Relaxed surfaces of NiCo3 (Pmma)

Miller indices refer to the conventional cell with roughly a = 4.0 Å, b = 2.5 Å, c = 8.6 Å. A slab's termination, or an adsorbate's site, needn't be the most stable one. Unless it was free, the lattice is the bulk crystal's, which may come from another functional.

A (100) slab (18 Co and 6 Ni atoms, net moment 37.4 μB), relaxed in r2SCAN:
24
Lattice="2.4556 0 0 0 8.6497 0 0 0 24.0197" pbc="T T F"
Co 1.228 5.805 7.049
Ni 0 7.942 7.021
Co 1.228 1.446 7.083
Co 0 3.626 7.052
Ni 0 0.685 9.014
Co 1.228 2.852 9.006
Co 0 5.016 8.969
Co 1.228 7.168 8.988
Co 1.228 1.465 11.014
Co 0 3.629 11.026
Co 1.228 5.783 11.02
Ni 0 7.941 11.004
Ni 0 0.709 13.015
Co 1.228 2.867 13
Co 0 5.021 12.994
Co 1.228 7.185 13.006
Co 1.228 1.482 15.032
Co 1.228 5.798 15.014
Ni 0 7.965 15.006
Co 0 3.634 15.051
Co 1.228 7.203 16.936
Ni 0 0.707 16.998
Co 1.228 2.845 16.97
Co 0 5.024 16.968

A (100) slab with H2O added as an adsorbate (54 Co, 2 H, 18 Ni and 1 O atoms, net moment 113.3 μB), relaxed in r2SCAN with the first 36 atoms held:
75
Lattice="7.3668 0 0 0 8.6497 0 0 0 24.0197" pbc="T T F"
Co 1.228 1.446 5.833
Co 3.683 1.446 5.833
Co 6.139 1.446 5.833
Co 0 3.626 5.802
Co 2.456 3.626 5.802
Co 4.911 3.626 5.802
Co 1.228 5.805 5.799
Co 3.683 5.805 5.799
Co 6.139 5.805 5.799
Ni 0 7.942 5.771
Ni 2.456 7.942 5.771
Ni 4.911 7.942 5.771
Co 0 5.016 7.719
Co 2.456 5.016 7.719
Co 4.911 5.016 7.719
Co 1.228 7.168 7.738
Co 3.683 7.168 7.738
Co 6.139 7.168 7.738
Ni 0 0.685 7.764
Ni 2.456 0.685 7.764
Ni 4.911 0.685 7.764
Co 1.228 2.852 7.756
Co 3.683 2.852 7.756
Co 6.139 2.852 7.756
Co 1.228 1.465 9.764
Co 3.683 1.465 9.764
Co 6.139 1.465 9.764
Co 0 3.629 9.776
Co 2.456 3.629 9.776
Co 4.911 3.629 9.776
Co 1.228 5.783 9.77
Co 3.683 5.783 9.77
Co 6.139 5.783 9.77
Ni 0 7.941 9.754
Ni 2.456 7.941 9.754
Ni 4.911 7.941 9.754
Co 3.685 2.867 11.746
Co 0.001 5.02 11.739
Co 2.456 5.024 11.741
Co 4.913 5.024 11.74
Ni 0.001 0.709 11.769
Ni 2.455 0.713 11.765
Ni 4.915 0.713 11.766
Co 1.23 2.864 11.755
Co 6.14 2.864 11.755
Co 1.225 7.19 11.757
Co 3.685 7.19 11.754
Co 6.144 7.19 11.757
Ni 2.457 7.965 13.748
Ni 4.915 7.966 13.749
Co 1.221 1.474 13.794
Co 3.686 1.488 13.775
Co 6.151 1.474 13.796
Co 0.003 3.639 13.794
Co 2.46 3.639 13.796
Co 4.914 3.638 13.797
Co 1.228 5.801 13.76
Co 3.686 5.801 13.765
Co 6.144 5.8 13.757
Ni 0.003 7.984 13.788
Ni 2.477 0.705 15.729
Ni 4.897 0.704 15.732
Co 3.686 2.849 15.719
Co 1.246 2.867 15.703
Co 6.13 2.868 15.706
Co 0.003 5.029 15.721
Co 2.459 5.034 15.723
Co 4.915 5.034 15.723
Co 1.247 7.181 15.682
Co 3.686 7.209 15.691
Co 6.125 7.177 15.679
Ni 0.003 0.693 15.869
O 0.015 0.716 18.01
H 6.718 0.052 18.242
H 0.869 0.316 18.229

A (100) slab with NH3 added as an adsorbate (54 Co, 3 H, 1 N and 18 Ni atoms, net moment 113.2 μB), relaxed in r2SCAN with the first 36 atoms held:
76
Lattice="7.3668 0 0 0 8.6497 0 0 0 24.0197" pbc="T T F"
Co 1.228 1.446 5.833
Co 3.683 1.446 5.833
Co 6.139 1.446 5.833
Co 0 3.626 5.802
Co 2.456 3.626 5.802
Co 4.911 3.626 5.802
Co 1.228 5.805 5.799
Co 3.683 5.805 5.799
Co 6.139 5.805 5.799
Ni 0 7.942 5.771
Ni 2.456 7.942 5.771
Ni 4.911 7.942 5.771
Co 0 5.016 7.719
Co 2.456 5.016 7.719
Co 4.911 5.016 7.719
Co 1.228 7.168 7.738
Co 3.683 7.168 7.738
Co 6.139 7.168 7.738
Ni 0 0.685 7.764
Ni 2.456 0.685 7.764
Ni 4.911 0.685 7.764
Co 1.228 2.852 7.756
Co 3.683 2.852 7.756
Co 6.139 2.852 7.756
Co 1.228 1.465 9.764
Co 3.683 1.465 9.764
Co 6.139 1.465 9.764
Co 0 3.629 9.776
Co 2.456 3.629 9.776
Co 4.911 3.629 9.776
Co 1.228 5.783 9.77
Co 3.683 5.783 9.77
Co 6.139 5.783 9.77
Ni 0 7.941 9.754
Ni 2.456 7.941 9.754
Ni 4.911 7.941 9.754
Co 3.683 2.866 11.746
Co 0 5.02 11.739
Co 2.454 5.024 11.741
Co 4.913 5.024 11.741
Ni 0 0.707 11.769
Ni 2.454 0.712 11.766
Ni 4.913 0.712 11.766
Co 1.229 2.862 11.756
Co 6.138 2.862 11.756
Co 1.223 7.189 11.758
Co 3.683 7.191 11.756
Co 6.143 7.189 11.758
Co 1.216 1.471 13.796
Co 3.683 1.488 13.778
Co 6.151 1.471 13.796
Co 0 3.642 13.789
Co 2.458 3.64 13.796
Co 4.909 3.64 13.796
Co 1.223 5.802 13.763
Co 3.683 5.801 13.767
Co 6.144 5.802 13.763
Ni 0 7.99 13.795
Ni 2.453 7.965 13.75
Ni 4.914 7.965 13.75
Ni 2.475 0.708 15.731
Ni 4.892 0.708 15.731
Co 1.243 2.873 15.697
Co 3.683 2.852 15.727
Co 6.124 2.873 15.697
Co 0 5.024 15.73
Co 2.454 5.033 15.729
Co 4.912 5.033 15.729
Co 1.248 7.174 15.684
Co 3.683 7.206 15.69
Co 6.119 7.174 15.684
Ni 0 0.686 15.923
N 0 0.719 17.962
H 0.824 1.196 18.318
H 6.543 1.196 18.318
H 0 8.421 18.326

A (100) slab with NH3 added as an adsorbate (54 Co, 3 H, 1 N and 18 Ni atoms, net moment 113.3 μB), relaxed in r2SCAN with the first 36 atoms held:
76
Lattice="7.3668 0 0 0 8.6497 0 0 0 24.0197" pbc="T T F"
Co 1.228 1.446 5.833
Co 3.683 1.446 5.833
Co 6.139 1.446 5.833
Co 0 3.626 5.802
Co 2.456 3.626 5.802
Co 4.911 3.626 5.802
Co 1.228 5.805 5.799
Co 3.683 5.805 5.799
Co 6.139 5.805 5.799
Ni 0 7.942 5.771
Ni 2.456 7.942 5.771
Ni 4.911 7.942 5.771
Co 0 5.016 7.719
Co 2.456 5.016 7.719
Co 4.911 5.016 7.719
Co 1.228 7.168 7.738
Co 3.683 7.168 7.738
Co 6.139 7.168 7.738
Ni 0 0.685 7.764
Ni 2.456 0.685 7.764
Ni 4.911 0.685 7.764
Co 1.228 2.852 7.756
Co 3.683 2.852 7.756
Co 6.139 2.852 7.756
Co 1.228 1.465 9.764
Co 3.683 1.465 9.764
Co 6.139 1.465 9.764
Co 0 3.629 9.776
Co 2.456 3.629 9.776
Co 4.911 3.629 9.776
Co 1.228 5.783 9.77
Co 3.683 5.783 9.77
Co 6.139 5.783 9.77
Ni 0 7.941 9.754
Ni 2.456 7.941 9.754
Ni 4.911 7.941 9.754
Co 3.683 2.868 11.744
Co 0 5.022 11.737
Co 2.454 5.028 11.747
Co 4.913 5.028 11.747
Ni 0 0.709 11.761
Ni 2.455 0.713 11.763
Ni 4.912 0.713 11.763
Co 1.221 2.869 11.76
Co 6.146 2.869 11.76
Co 1.229 7.183 11.759
Co 3.683 7.192 11.75
Co 6.138 7.183 11.759
Co 3.683 5.804 13.748
Ni 0 7.969 13.749
Co 1.226 1.479 13.775
Co 3.683 1.479 13.78
Co 6.141 1.479 13.775
Co 2.46 3.632 13.782
Co 4.907 3.632 13.782
Co 0 3.674 13.843
Co 1.205 5.794 13.787
Co 6.161 5.794 13.787
Ni 2.46 7.966 13.751
Ni 4.907 7.966 13.751
Ni 2.458 0.707 15.748
Ni 4.909 0.707 15.748
Co 1.238 2.838 15.695
Co 6.129 2.838 15.695
Co 3.683 2.851 15.713
Co 2.466 5.028 15.686
Co 4.901 5.028 15.686
Co 1.23 7.222 15.673
Co 3.683 7.196 15.684
Co 6.136 7.222 15.673
Ni 0 0.714 15.752
Co 0 5.051 15.934
N 0 4.965 18.038
H 0 4.008 18.374
H 0.821 5.43 18.409
H 6.546 5.43 18.409
